Relaxed structures from a DFT study of Ni (Fm-3m); in shear on (110) along [1-10]

They can include metastable forms, forms that only their symmetry keeps from distorting, and reference structures, such as a clean host or a free molecule. Many lattices were held, and may come from another functional.

The crystal (Ni, net moment 0.6 μB), relaxed in PBEsol with its shear strain held at 1.4% and its other strains free:
{"group": "Fmmm", "cell": {"a": 3.44, "b": 3.466, "c": 3.489}, "sites": [["Ni", "4a", 0, 0, 0]]}

The crystal (Ni, net moment 0.6 μB), relaxed in PBEsol with its shear strain held at 3.5% and its other strains free:
{"group": "C2/m", "cell": {"a": 3.402, "b": 3.471, "c": 2.448, "beta": 133.98}, "sites": [["Ni", "2a", 0, 0, 0]]}

The crystal (Ni, net moment 0.6 μB), relaxed in PBEsol with its shear strain held at 7% and its other strains free:
{"group": "C2/m", "cell": {"a": 3.336, "b": 3.492, "c": 2.443, "beta": 132.93}, "sites": [["Ni", "2a", 0, 0, 0]]}

The crystal (Ni, net moment 0.6 μB), relaxed in PBEsol with its shear strain held at 10.5% and its other strains free:
{"group": "C2/m", "cell": {"a": 3.265, "b": 3.522, "c": 2.436, "beta": 131.85}, "sites": [["Ni", "2a", 0, 0, 0]]}

The crystal (Ni, net moment 0.6 μB), relaxed in PBEsol with its shear strain held at 14% and its other strains free:
{"group": "C2/m", "cell": {"a": 3.191, "b": 3.562, "c": 2.427, "beta": 130.76}, "sites": [["Ni", "2a", 0, 0, 0]]}

The crystal (Ni, net moment 0.6 μB), relaxed in PBEsol with its shear strain held at 21% and its other strains free:
{"group": "C2/m", "cell": {"a": 3.036, "b": 3.668, "c": 2.408, "beta": 128.58}, "sites": [["Ni", "2a", 0, 0, 0]]}

The crystal (Ni, net moment 0.6 μB), relaxed in PBEsol with its shear strain held at 19.25% and its other strains free:
{"group": "C2/m", "cell": {"a": 3.076, "b": 3.638, "c": 2.412, "beta": 129.12}, "sites": [["Ni", "2a", 0, 0, 0]]}

The crystal (Ni, net moment 0.6 μB), relaxed in PBEsol with its shear strain held at 17.5% and its other strains free:
{"group": "C2/m", "cell": {"a": 3.115, "b": 3.61, "c": 2.417, "beta": 129.67}, "sites": [["Ni", "2a", 0, 0, 0]]}

The crystal (Ni, net moment 0.7 μB), relaxed in r2SCAN with its shear strain held at 1.4% and its other strains free:
{"group": "Fmmm", "cell": {"a": 3.451, "b": 3.476, "c": 3.5}, "sites": [["Ni", "4a", 0, 0, 0]]}

The crystal (Ni, net moment 0.7 μB), relaxed in r2SCAN with its shear strain held at 3.5% and its other strains free:
{"group": "C2/m", "cell": {"a": 3.413, "b": 3.481, "c": 2.456, "beta": 133.98}, "sites": [["Ni", "2a", 0, 0, 0]]}

The crystal (Ni, net moment 0.7 μB), relaxed in r2SCAN with its shear strain held at 7% and its other strains free:
{"group": "C2/m", "cell": {"a": 3.347, "b": 3.499, "c": 2.452, "beta": 132.93}, "sites": [["Ni", "2a", 0, 0, 0]]}

The crystal (Ni, net moment 0.7 μB), relaxed in r2SCAN with its shear strain held at 10.5% and its other strains free:
{"group": "C2/m", "cell": {"a": 3.277, "b": 3.528, "c": 2.444, "beta": 131.85}, "sites": [["Ni", "2a", 0, 0, 0]]}

The crystal (Ni, net moment 0.7 μB), relaxed in r2SCAN with its shear strain held at 14% and its other strains free:
{"group": "C2/m", "cell": {"a": 3.206, "b": 3.563, "c": 2.437, "beta": 130.75}, "sites": [["Ni", "2a", 0, 0, 0]]}

The crystal (Ni, net moment 0.7 μB), relaxed in r2SCAN with its shear strain held at 17.5% and its other strains free:
{"group": "C2/m", "cell": {"a": 3.132, "b": 3.607, "c": 2.427, "beta": 129.63}, "sites": [["Ni", "2a", 0, 0, 0]]}

The crystal (Ni, net moment 0.7 μB), relaxed in r2SCAN with its shear strain held at 21% and its other strains free:
{"group": "C2/m", "cell": {"a": 3.053, "b": 3.659, "c": 2.418, "beta": 128.52}, "sites": [["Ni", "2a", 0, 0, 0]]}

The crystal (Ni, net moment 0.7 μB), relaxed in r2SCAN with its shear strain held at 24.5% and its other strains free:
{"group": "C2/m", "cell": {"a": 2.964, "b": 3.732, "c": 2.406, "beta": 127.48}, "sites": [["Ni", "2a", 0, 0, 0]]}

The crystal (Ni, net moment 0.7 μB), relaxed in r2SCAN with its shear strain held at 18.97% and its other strains free:
{"group": "C2/m", "cell": {"a": 3.1, "b": 3.627, "c": 2.423, "beta": 129.16}, "sites": [["Ni", "2a", 0, 0, 0]]}

The crystal (Ni, net moment 0.7 μB), relaxed in RPBE with its shear strain held at 1.4% and its other strains free:
{"group": "Fmmm", "cell": {"a": 3.529, "b": 3.554, "c": 3.578}, "sites": [["Ni", "4a", 0, 0, 0]]}

The crystal (Ni, net moment 0.7 μB), relaxed in RPBE with its shear strain held at 3.5% and its other strains free:
{"group": "C2/m", "cell": {"a": 3.489, "b": 3.56, "c": 2.511, "beta": 133.98}, "sites": [["Ni", "2a", 0, 0, 0]]}

The crystal (Ni, net moment 0.7 μB), relaxed in RPBE with its shear strain held at 7% and its other strains free:
{"group": "C2/m", "cell": {"a": 3.421, "b": 3.58, "c": 2.505, "beta": 132.93}, "sites": [["Ni", "2a", 0, 0, 0]]}

The crystal (Ni, net moment 0.7 μB), relaxed in RPBE with its shear strain held at 10.5% and its other strains free:
{"group": "C2/m", "cell": {"a": 3.348, "b": 3.611, "c": 2.497, "beta": 131.84}, "sites": [["Ni", "2a", 0, 0, 0]]}

The crystal (Ni, net moment 0.6 μB), relaxed in RPBE with its shear strain held at 14% and its other strains free:
{"group": "C2/m", "cell": {"a": 3.273, "b": 3.652, "c": 2.488, "beta": 130.75}, "sites": [["Ni", "2a", 0, 0, 0]]}

The crystal (Ni, net moment 0.6 μB), relaxed in RPBE with its shear strain held at 21% and its other strains free:
{"group": "C2/m", "cell": {"a": 3.113, "b": 3.763, "c": 2.469, "beta": 128.58}, "sites": [["Ni", "2a", 0, 0, 0]]}

The crystal (Ni, net moment 0.6 μB), relaxed in RPBE with its shear strain held at 19.25% and its other strains free:
{"group": "C2/m", "cell": {"a": 3.154, "b": 3.732, "c": 2.474, "beta": 129.12}, "sites": [["Ni", "2a", 0, 0, 0]]}

The crystal (Ni, net moment 0.6 μB), relaxed in RPBE with its shear strain held at 17.5% and its other strains free:
{"group": "C2/m", "cell": {"a": 3.194, "b": 3.703, "c": 2.479, "beta": 129.66}, "sites": [["Ni", "2a", 0, 0, 0]]}
